Relaxed surfaces of SbAl7Cu24 (Imm2)

Miller indices refer to the conventional cell with roughly a = 10.4 Å, b = 8.4 Å, c = 9.0 Å. A slab's termination, or an adsorbate's site, needn't be the most stable one. Unless it was free, the lattice is the bulk crystal's, which may come from another functional.

A (001) slab (21 Al, 72 Cu and 3 Sb atoms), relaxed in r2SCAN with the first 32 atoms held:
96
Lattice="8.4193 0 0 0 10.3682 0 0 0 26.4438" pbc="T T F"
Cu 4.21 1.293 11.746
Cu 4.21 3.849 11.661
Cu 0 3.884 11.736
Cu 0 6.484 11.736
Cu 4.21 6.519 11.661
Cu 4.21 9.076 11.746
Cu 0 1.334 11.771
Cu 0 9.034 11.771
Cu 2.107 0 12.494
Cu 6.313 0 12.494
Al 2.101 2.581 12.496
Al 6.318 2.581 12.496
Cu 2.048 5.184 12.451
Cu 6.371 5.184 12.451
Al 2.101 7.787 12.496
Al 6.318 7.787 12.496
Al 0 0 13.972
Al 4.21 0 14.007
Cu 4.21 2.52 14.01
Cu 0 2.599 13.987
Al 0 5.184 14.004
Sb 4.21 5.184 13.986
Cu 0 7.77 13.987
Cu 4.21 7.848 14.01
Cu 2.105 1.286 14.761
Cu 6.314 1.286 14.761
Cu 2.048 3.859 14.783
Cu 6.371 3.859 14.783
Cu 2.048 6.509 14.783
Cu 6.371 6.509 14.783
Cu 2.105 9.083 14.761
Cu 6.314 9.083 14.761
Cu 0 1.361 7.239
Cu 0 9.007 7.239
Cu 4.21 1.301 7.365
Cu 0 3.908 7.366
Cu 4.21 3.918 7.366
Cu 0 6.461 7.366
Cu 4.21 6.45 7.366
Cu 4.21 9.067 7.365
Cu 2.145 0 7.85
Cu 6.274 0 7.85
Al 2.116 2.614 7.866
Al 6.304 2.614 7.866
Al 2.116 7.755 7.866
Al 6.304 7.755 7.866
Cu 2.1 5.184 7.951
Cu 6.32 5.184 7.951
Sb 0 0 9.46
Al 4.21 0 9.492
Cu 4.21 2.586 9.513
Al 0 5.184 9.507
Al 4.21 5.184 9.49
Cu 4.21 7.782 9.513
Cu 0 2.651 9.551
Cu 0 7.717 9.551
Cu 2.154 1.327 10.249
Cu 6.265 1.327 10.249
Cu 2.107 3.887 10.229
Cu 6.313 3.887 10.229
Cu 2.107 6.482 10.229
Cu 6.313 6.482 10.229
Cu 2.154 9.041 10.249
Cu 6.265 9.041 10.249
Cu 0 1.28 16.269
Cu 4.21 1.281 16.255
Cu 0 3.892 16.268
Cu 4.21 3.85 16.295
Cu 0 6.476 16.268
Cu 4.21 6.518 16.295
Cu 0 9.089 16.269
Cu 4.21 9.087 16.255
Cu 2.119 0 16.937
Cu 6.301 0 16.937
Cu 2.104 5.184 16.93
Cu 6.315 5.184 16.93
Al 2.106 2.595 16.975
Al 6.313 2.595 16.975
Al 2.106 7.773 16.975
Al 6.313 7.773 16.975
Cu 4.21 2.602 18.534
Cu 0 2.654 18.534
Cu 0 7.714 18.534
Cu 4.21 7.766 18.534
Al 4.21 0 18.579
Al 0 5.184 18.617
Al 4.21 5.184 18.56
Sb 0 0 18.949
Cu 2.184 1.362 19.119
Cu 6.235 1.362 19.119
Cu 2.118 3.9 19.097
Cu 6.302 3.9 19.097
Cu 2.118 6.468 19.097
Cu 6.302 6.468 19.097
Cu 2.184 9.007 19.119
Cu 6.235 9.007 19.119

A (001) slab (21 Al, 72 Cu and 3 Sb atoms), relaxed in r2SCAN with the first 32 atoms held:
96
Lattice="8.4193 0 0 0 10.3682 0 0 0 26.3665" pbc="T T F"
Sb 0 0 11.675
Al 4.21 0 11.692
Cu 4.21 2.585 11.676
Cu 0 2.664 11.699
Al 0 5.184 11.695
Al 4.21 5.184 11.661
Cu 0 7.704 11.699
Cu 4.21 7.783 11.676
Cu 2.105 3.898 12.449
Cu 6.314 3.898 12.449
Cu 2.105 6.47 12.449
Cu 6.314 6.47 12.449
Cu 2.161 1.325 12.472
Cu 6.258 1.325 12.472
Cu 2.161 9.043 12.472
Cu 6.258 9.043 12.472
Cu 4.21 3.849 13.87
Cu 0 3.884 13.945
Cu 0 6.484 13.945
Cu 4.21 6.519 13.87
Cu 0 1.334 13.981
Cu 4.21 1.293 13.956
Cu 0 9.034 13.981
Cu 4.21 9.076 13.956
Cu 2.107 0 14.704
Cu 6.313 0 14.704
Al 2.101 2.581 14.706
Al 6.318 2.581 14.706
Cu 2.048 5.184 14.66
Cu 6.371 5.184 14.66
Al 2.101 7.787 14.706
Al 6.318 7.787 14.706
Sb 4.21 5.184 6.848
Al 0 0 7.258
Al 4.21 0 7.3
Cu 4.21 2.53 7.338
Cu 0 2.609 7.323
Al 0 5.184 7.293
Cu 0 7.759 7.323
Cu 4.21 7.838 7.338
Cu 2.096 1.287 7.914
Cu 6.323 1.287 7.914
Cu 2.093 3.893 7.929
Cu 6.326 3.893 7.929
Cu 2.093 6.476 7.929
Cu 6.326 6.476 7.929
Cu 2.096 9.081 7.914
Cu 6.323 9.081 7.914
Cu 0 1.331 9.407
Cu 4.21 3.92 9.417
Cu 4.21 6.449 9.417
Cu 0 9.037 9.407
Cu 4.21 1.311 9.476
Cu 0 3.892 9.472
Cu 0 6.476 9.472
Cu 4.21 9.057 9.476
Cu 2.165 0 10.13
Cu 6.254 0 10.13
Al 2.116 2.615 10.171
Al 6.303 2.615 10.171
Cu 2.095 5.184 10.177
Cu 6.325 5.184 10.177
Al 2.116 7.754 10.171
Al 6.303 7.754 10.171
Al 0 0 16.208
Al 4.21 0 16.234
Cu 4.21 2.522 16.241
Cu 0 2.581 16.223
Al 0 5.184 16.213
Sb 4.21 5.184 16.23
Cu 0 7.787 16.223
Cu 4.21 7.846 16.241
Cu 2.101 1.287 16.921
Cu 6.318 1.287 16.921
Cu 2.043 3.853 16.942
Cu 6.376 3.853 16.942
Cu 2.043 6.515 16.942
Cu 6.376 6.515 16.942
Cu 2.101 9.081 16.921
Cu 6.318 9.081 16.921
Cu 0 1.297 18.479
Cu 4.21 1.285 18.511
Cu 0 3.88 18.498
Cu 0 6.489 18.498
Cu 0 9.071 18.479
Cu 4.21 9.083 18.511
Cu 4.21 3.836 18.589
Cu 4.21 6.533 18.589
Cu 2.096 0 19.053
Cu 6.323 0 19.053
Al 2.091 2.572 19.113
Al 6.328 2.572 19.113
Cu 2.099 5.184 19.061
Cu 6.321 5.184 19.061
Al 2.091 7.796 19.113
Al 6.328 7.796 19.113

A (010) slab (21 Al, 72 Cu and 3 Sb atoms), relaxed in r2SCAN with the first 32 atoms held:
96
Lattice="9.0416 0 0 0 10.3682 0 0 0 24.8605" pbc="T T F"
Cu 5.305 3.859 11.35
Cu 2.973 5.184 11.35
Cu 5.305 6.509 11.35
Cu 3.016 0 11.408
Cu 5.283 1.286 11.406
Al 3.018 2.581 11.402
Al 7.539 2.603 11.41
Cu 0.762 3.898 11.406
Cu 7.537 5.184 11.404
Cu 0.762 6.47 11.406
Al 3.018 7.787 11.402
Al 7.539 7.765 11.41
Cu 5.283 9.083 11.406
Cu 7.494 0 11.462
Cu 0.784 1.325 11.462
Cu 0.784 9.043 11.462
Al 0.005 0 13.511
Al 4.529 0 13.511
Cu 2.269 1.293 13.511
Cu 6.779 1.3 13.511
Cu 4.532 2.52 13.511
Cu 9.03 2.585 13.511
Cu 2.183 3.849 13.511
Cu 6.814 3.85 13.511
Sb 4.509 5.184 13.511
Al 9.015 5.184 13.511
Cu 2.183 6.519 13.511
Cu 6.814 6.519 13.511
Cu 4.532 7.848 13.511
Cu 9.03 7.783 13.511
Cu 2.269 9.076 13.511
Cu 6.779 9.068 13.511
Cu 7.473 0 7.117
Cu 0.805 1.362 7.126
Al 3.047 2.602 7.123
Al 7.557 2.608 7.122
Al 3.047 7.766 7.123
Al 7.557 7.76 7.122
Cu 0.805 9.006 7.126
Cu 3.043 0 7.208
Cu 5.28 1.306 7.221
Cu 0.768 3.902 7.216
Cu 5.284 3.892 7.225
Cu 3.03 5.184 7.233
Cu 7.537 5.184 7.219
Cu 0.768 6.466 7.216
Cu 5.284 6.476 7.225
Cu 5.28 9.062 7.221
Sb 0.004 0 9.265
Al 4.51 0 9.301
Cu 2.306 1.344 9.295
Cu 6.718 1.338 9.302
Cu 4.51 2.603 9.319
Cu 0.008 2.658 9.335
Cu 2.268 3.882 9.296
Cu 6.794 3.878 9.296
Al 0.015 5.184 9.286
Al 4.54 5.184 9.28
Cu 2.268 6.487 9.296
Cu 6.794 6.49 9.296
Cu 0.008 7.711 9.335
Cu 4.51 7.765 9.319
Cu 2.306 9.024 9.295
Cu 6.718 9.031 9.302
Cu 3.025 0 15.582
Cu 7.557 0 15.602
Cu 0.748 1.273 15.62
Cu 5.289 1.278 15.597
Al 2.995 2.573 15.622
Al 7.528 2.602 15.609
Cu 0.747 3.897 15.61
Cu 2.963 5.184 15.644
Cu 7.529 5.184 15.571
Cu 0.747 6.472 15.61
Al 2.995 7.796 15.622
Al 7.528 7.767 15.609
Cu 0.748 9.096 15.62
Cu 5.289 9.09 15.597
Cu 5.28 3.87 15.673
Cu 5.28 6.499 15.673
Al 4.486 0 17.741
Cu 2.287 1.317 17.684
Cu 6.707 1.326 17.679
Cu 4.492 2.591 17.692
Cu 9.027 2.66 17.676
Cu 2.256 3.889 17.686
Cu 6.767 3.902 17.678
Cu 2.256 6.48 17.686
Cu 6.767 6.466 17.678
Cu 9.027 7.708 17.676
Cu 4.492 7.778 17.692
Cu 6.707 9.042 17.679
Cu 2.287 9.052 17.684
Al 4.493 5.184 17.803
Al 9.014 5.184 17.756
Sb 9.015 0 18.089

A (101) slab (14 Al, 48 Cu and 2 Sb atoms), relaxed in r2SCAN with the first 24 atoms held:
64
Lattice="8.0643 0 0 -3.6694 7.1811 0 0 0 27.3374" pbc="T T F"
Al 0.335 2.267 11.391
Al 2.529 5.851 11.391
Cu 6.015 1.254 11.595
Cu 0.168 4.833 11.674
Cu 2.436 0.977 12.246
Cu 4.633 4.568 12.246
Cu 2.257 3.554 12.526
Cu -3.547 7.106 12.492
Cu -1.336 3.352 13.068
Cu 0.802 6.846 13.068
Cu 4.299 2.304 13.35
Cu -1.503 5.855 13.383
Cu 0.823 2.03 13.954
Cu 2.962 5.524 13.954
Sb 6.461 0.981 14.225
Al 0.604 4.566 14.238
Al 2.851 0.718 14.813
Al 5.053 4.315 14.813
Cu 2.704 3.281 15.094
Cu -3.122 6.846 15.086
Cu -0.88 3.073 15.696
Cu 1.258 6.567 15.696
Cu -1.068 5.589 15.925
Cu 4.762 2.021 15.994
Sb 1.452 4.047 7.222
Cu 1.578 1.446 7.368
Cu 3.825 5.118 7.368
Al 7.395 0.41 7.555
Al 3.65 0.232 8.132
Al 5.849 3.825 8.132
Cu 3.562 2.756 8.266
Cu -2.298 6.342 8.279
Cu -0.142 2.528 8.847
Cu 2.079 6.157 8.847
Cu 5.627 1.491 9.027
Cu -0.227 5.074 9.102
Cu 1.963 1.259 9.773
Cu 4.167 4.86 9.773
Cu 7.714 0.214 10.036
Cu 1.832 3.814 9.966
Cu -1.76 3.547 10.587
Cu 0.436 7.135 10.587
Al 3.949 2.518 10.806
Al -1.894 6.094 10.803
Cu 1.161 1.753 16.502
Cu 3.362 5.349 16.502
Cu 6.878 0.726 16.839
Cu 1.027 4.307 16.769
Cu 3.273 0.459 17.305
Cu 5.475 4.058 17.305
Al 3.121 3.025 17.596
Al -2.739 6.612 17.575
Al -0.508 2.782 18.307
Al 1.687 6.367 18.307
Cu 5.245 1.726 18.501
Cu -0.619 5.314 18.468
Cu 1.552 1.516 19.033
Cu 3.752 5.109 19.033
Cu 1.474 4.033 19.244
Cu 7.346 0.439 19.26
Cu 3.544 0.292 19.704
Cu 5.747 3.893 19.704
Cu 3.515 2.784 19.963
Cu -2.346 6.371 19.951

A (301) slab (28 Al, 96 Cu and 4 Sb atoms), relaxed in r2SCAN with the first 48 atoms held:
128
Lattice="8.4193 0 0 -4.2096 14.5194 0 0 0 27.3223" pbc="T T F"
Cu 4.21 10.103 11.309
Cu 0 10.112 11.357
Cu 2.048 3.578 11.562
Cu 6.371 3.578 11.562
Cu 4.21 7.512 11.702
Cu 0 7.505 11.784
Cu 2.048 0.926 11.967
Cu 6.371 0.926 11.967
Cu 0 4.952 12.122
Cu 4.21 4.991 12.092
Cu -2.105 12.921 12.378
Cu 2.105 12.921 12.378
Al 0 2.377 12.521
Sb 4.21 2.36 12.515
Al -2.101 10.344 12.78
Al 2.101 10.344 12.78
Cu 0 14.231 12.932
Cu 4.21 14.313 12.926
Cu -2.105 7.766 13.205
Cu 2.105 7.766 13.205
Cu 0 11.73 13.329
Cu 4.21 11.779 13.264
Cu 2.103 5.189 13.597
Cu 6.316 5.189 13.597
Cu 4.21 9.11 13.666
Cu 0 9.168 13.726
Cu 2.048 2.631 14.037
Cu 6.371 2.631 14.037
Al 0 6.602 14.137
Al 4.21 6.57 14.124
Al 2.101 0.039 14.415
Al 6.318 0.039 14.415
Cu 0 4.029 14.537
Cu 4.21 4.038 14.585
Cu -2.048 12.023 14.79
Cu 2.048 12.023 14.79
Cu 0 1.438 14.931
Cu 4.21 1.431 15.012
Cu -2.048 9.372 15.195
Cu 2.048 9.372 15.195
Cu 4.21 13.436 15.32
Cu 0 13.398 15.35
Cu 2.105 6.847 15.607
Cu 6.314 6.847 15.607
Al 0 10.822 15.75
Sb 4.21 10.806 15.744
Al 2.108 4.27 16.008
Al 6.311 4.27 16.008
Cu 2.108 2.774 7.276
Cu 6.31 2.773 7.275
Cu 2.108 0.262 7.689
Cu 6.31 0.262 7.689
Al -0.002 4.064 7.749
Al 4.209 4.1 7.729
Cu -0.001 1.59 8.05
Cu 4.209 1.603 8.066
Al -2.124 12.258 8.071
Al 2.122 12.258 8.071
Cu 0 13.597 8.428
Cu -2.184 9.735 8.516
Cu 2.184 9.735 8.516
Cu 4.209 13.622 8.458
Cu 0 11.099 8.835
Cu 2.183 7.063 8.873
Cu 6.235 7.062 8.872
Sb 0 8.442 8.935
Cu 4.209 11.058 8.868
Cu 2.106 4.537 9.101
Cu 6.311 4.536 9.102
Al 4.209 8.482 9.226
Al 2.095 1.928 9.561
Al 6.324 1.927 9.56
Cu 4.209 5.883 9.623
Cu -0.001 5.832 9.663
Cu -2.113 13.877 10.031
Cu 2.113 13.877 10.031
Cu 0 3.323 10.147
Cu 4.209 3.359 10.094
Cu 4.209 0.683 10.433
Cu -2.108 11.296 10.426
Cu 2.108 11.296 10.426
Cu 0 0.754 10.492
Cu -2.117 8.716 10.847
Cu 2.118 8.716 10.847
Al 0 12.674 10.871
Al 4.21 12.698 10.87
Al 2.107 6.099 11.175
Al 6.311 6.099 11.175
Cu -0.001 8.225 16.15
Cu 4.209 8.173 16.123
Cu 2.099 1.694 16.426
Cu 6.321 1.694 16.425
Cu 4.21 5.657 16.513
Cu 0 5.649 16.55
Cu -2.108 13.611 16.836
Cu 2.108 13.612 16.837
Cu 0 3.121 16.926
Cu 4.21 3.083 16.904
Cu -2.044 11.074 17.224
Cu 2.044 11.074 17.223
Al 0 0.527 17.334
Al 4.209 0.51 17.351
Al -2.101 8.419 17.739
Al 2.102 8.42 17.738
Cu 0 12.461 17.684
Cu 4.21 12.492 17.75
Cu 2.104 5.875 18.044
Cu 6.315 5.875 18.044
Cu 0 9.809 18.191
Cu 4.21 9.75 18.302
Cu 2.112 3.306 18.43
Cu 6.307 3.306 18.429
Cu 4.21 7.215 18.437
Cu 0.001 7.268 18.462
Cu 2.113 0.774 18.844
Cu 6.306 0.775 18.844
Al 4.21 4.691 18.858
Cu 0 2.091 19.236
Cu 4.209 2.145 19.216
Al -2.099 12.776 19.338
Al 2.099 12.777 19.338
Sb -0.001 4.752 19.353
Cu -2.094 10.302 19.538
Cu 2.096 10.302 19.537
Cu 0 14.148 19.649
Cu 4.21 14.146 19.65
Cu 0 11.586 19.962
Cu 4.21 11.582 19.992

A (211) slab (21 Al, 72 Cu and 3 Sb atoms), relaxed in r2SCAN with the first 32 atoms held:
96
Lattice="8.0643 0 0 0.6737 12.3361 0 0 0 24.6048" pbc="T T F"
Al 6.136 0.552 11.125
Cu 0.168 2.086 11.118
Cu 2.257 3.622 11.122
Cu 4.299 5.119 11.118
Sb 6.461 6.705 11.116
Cu 0.547 8.278 11.107
Cu 2.602 9.79 11.112
Cu 4.711 11.346 11.123
Al 2.529 1.081 11.444
Cu 4.633 2.623 11.448
Cu 6.728 4.09 11.461
Cu 0.823 5.682 11.47
Al 2.851 7.249 11.461
Cu 4.928 8.848 11.461
Cu 7.059 10.33 11.452
Cu 1.093 11.876 11.464
Cu 3.02 11.375 13.041
Cu 4.517 0.643 13.055
Cu 6.561 2.177 13.107
Al 0.604 3.725 13.107
Cu 2.704 5.269 13.111
Cu 6.896 8.372 13.149
Al 0.923 9.87 13.093
Cu 4.762 6.816 13.165
Cu 0.802 1.178 13.391
Cu 2.962 2.769 13.4
Al 5.053 4.251 13.448
Cu 1.194 7.335 13.438
Cu 3.29 8.883 13.447
Al 5.404 10.418 13.431
Cu 7.504 11.966 13.431
Cu 7.184 5.775 13.498
Sb 1.429 0.364 6.838
Al 1.785 6.517 7.174
Cu 3.87 8.067 7.244
Cu 3.576 1.929 7.255
Cu 5.652 3.442 7.273
Cu 7.736 4.991 7.272
Cu 5.965 9.605 7.275
Cu 8.028 11.106 7.29
Al 6.197 7.08 7.421
Al 5.868 0.933 7.524
Cu 7.959 2.48 7.526
Cu 1.992 4.015 7.529
Cu 4.09 5.55 7.533
Cu 8.294 8.603 7.536
Cu 2.324 10.124 7.543
Cu 4.47 11.71 7.568
Cu 1.827 1.976 9.116
Al 3.915 3.552 9.123
Cu 6.006 5.062 9.092
Cu 8.201 6.641 9.1
Cu 2.169 8.18 9.119
Al 4.264 9.734 9.129
Cu 6.373 11.28 9.148
Cu 7.825 0.479 9.156
Cu 4.187 0.989 9.526
Cu 6.296 2.528 9.538
Al 0.348 4.049 9.474
Cu 2.434 5.64 9.526
Cu 4.47 7.171 9.479
Cu 6.63 8.755 9.498
Al 0.668 10.239 9.511
Cu 2.761 11.804 9.489
Cu 4.935 2.298 15.029
Cu 6.996 3.81 15.045
Cu 1.041 5.347 15.032
Cu 5.229 8.45 15.046
Cu 1.315 11.464 15.024
Sb 2.772 0.736 15.115
Al 3.11 6.919 15.081
Cu 7.325 9.976 15.054
Cu 1.253 2.861 15.446
Cu 3.372 4.33 15.42
Cu 5.484 5.866 15.431
Al 7.598 7.406 15.435
Cu 1.63 8.975 15.427
Cu 3.721 10.435 15.427
Cu 5.872 11.998 15.439
Al 7.247 1.234 15.452
Cu 7.417 5.426 17.012
Cu 1.456 6.985 17.033
Cu 3.542 8.529 17.042
Cu 7.764 11.592 17.043
Al 5.311 3.884 17.097
Al 5.663 10.053 17.141
Cu 1.058 0.832 17.173
Cu 3.202 2.424 17.159
Cu 5.511 1.342 17.298
Cu 7.645 2.923 17.313
Cu 3.774 5.996 17.28
Cu 5.863 7.524 17.267
Cu 7.997 9.066 17.296
Al 1.662 4.478 17.392
Al 2.004 10.627 17.395
Cu 4.144 12.089 17.431

A (103) slab (28 Al, 96 Cu and 4 Sb atoms), relaxed in r2SCAN with the first 52 atoms held:
128
Lattice="8.4193 0 0 -4.2096 16.1961 0 0 0 27.2757" pbc="T T F"
Al 0 1.254 11.467
Al 4.21 1.264 11.501
Cu -2.161 12.048 11.454
Cu 2.161 12.048 11.454
Cu 2.105 2.709 11.866
Cu 6.314 2.709 11.866
Cu 0 8.114 11.863
Cu 4.21 8.162 11.876
Al -2.108 9.561 12.224
Al 2.108 9.561 12.224
Cu 0 15.041 12.207
Cu 4.21 14.959 12.207
Cu 2.105 0.24 12.583
Cu 6.314 0.24 12.583
Cu 0 5.632 12.585
Cu 4.21 5.599 12.621
Cu 2.103 7.082 12.942
Cu 6.316 7.082 12.942
Sb 0 12.476 12.928
Al 4.21 12.481 12.945
Cu 0 3.153 13.216
Cu 4.21 3.14 13.298
Cu -2.161 13.971 13.323
Cu 2.161 13.971 13.323
Al 2.108 4.604 13.665
Al 6.311 4.604 13.665
Cu 0 9.925 13.694
Cu 4.21 9.994 13.651
Cu 0 0.589 13.962
Cu 4.21 0.644 14.024
Cu -2.161 11.426 14.063
Cu 2.161 11.426 14.063
Cu 2.161 2.092 14.348
Cu 6.258 2.092 14.348
Al 0 7.504 14.395
Al 4.21 7.494 14.361
Cu -2.105 8.949 14.76
Cu 2.105 8.949 14.76
Cu 0 14.401 14.77
Cu 4.21 14.354 14.757
Cu 4.21 5.003 15.101
Cu 0 5.085 15.101
Al -2.101 15.801 15.118
Al 2.101 15.801 15.118
Cu 2.105 6.48 15.478
Cu 6.314 6.48 15.478
Cu 0 11.839 15.515
Cu 4.21 11.872 15.479
Sb 0 2.52 15.822
Al 4.21 2.525 15.839
Cu -2.107 13.322 15.836
Cu 2.107 13.322 15.836
Sb 0 0.033 7.047
Al 4.21 0.028 7.376
Cu 2.144 1.361 7.733
Cu 6.275 1.361 7.733
Cu 0 13.728 8.039
Cu 4.21 13.696 8.067
Cu -2.086 15.108 8.278
Cu 2.086 15.108 8.278
Al 0 11.219 8.677
Al 4.21 11.256 8.718
Cu 0 1.898 8.979
Cu 4.21 1.925 8.996
Cu -2.096 12.638 8.959
Cu 2.096 12.638 8.959
Al 2.106 3.249 9.423
Al 6.314 3.249 9.423
Cu 0 8.758 9.451
Cu 4.21 8.875 9.462
Cu -2.095 10.185 9.676
Cu 2.095 10.185 9.676
Cu 4.21 15.579 9.722
Sb 4.21 6.245 9.81
Cu 0 15.565 9.772
Cu 2.117 0.776 10.11
Cu 6.303 0.776 10.11
Al 0 6.293 10.131
Cu 2.084 7.718 10.428
Cu 6.335 7.718 10.428
Cu 0 13.09 10.386
Cu 4.21 13.101 10.458
Cu 0 3.82 10.659
Cu 4.21 3.751 10.786
Al -2.112 14.523 10.773
Al 2.112 14.523 10.773
Cu 2.086 5.199 11.112
Cu 6.333 5.199 11.112
Cu 0 10.558 11.119
Cu 4.21 10.625 11.186
Cu 2.164 4.005 16.166
Cu 6.255 4.005 16.166
Cu 4.21 9.367 16.218
Cu 0 9.361 16.258
Cu 4.21 0.048 16.561
Al -2.108 10.758 16.625
Al 2.108 10.758 16.625
Cu 4.21 16.18 16.573
Cu 2.163 1.463 16.9
Cu 6.256 1.463 16.9
Cu 4.21 6.877 16.921
Cu 0 6.894 16.96
Cu -2.115 8.266 17.173
Cu 2.115 8.266 17.173
Al 0 13.764 17.226
Al 4.21 13.75 17.241
Cu -2.104 15.202 17.555
Cu 2.104 15.202 17.555
Cu 4.21 4.419 17.672
Cu 0 4.477 17.726
Al 2.117 5.831 17.922
Al 6.303 5.831 17.922
Cu 0 11.317 17.949
Cu 4.21 11.315 17.938
Cu -2.102 12.661 18.315
Cu 2.102 12.661 18.315
Cu 4.21 1.946 18.393
Cu 0 1.927 18.484
Cu 2.11 3.338 18.577
Cu 6.31 3.338 18.577
Cu 0 15.686 19.058
Cu 4.21 15.687 19.068
Al 2.117 0.858 19.34
Al 6.302 0.858 19.34
Cu 0 13.234 19.583
Cu 4.21 13.223 19.585
Cu -2.102 14.567 19.873
Cu 2.102 14.567 19.873
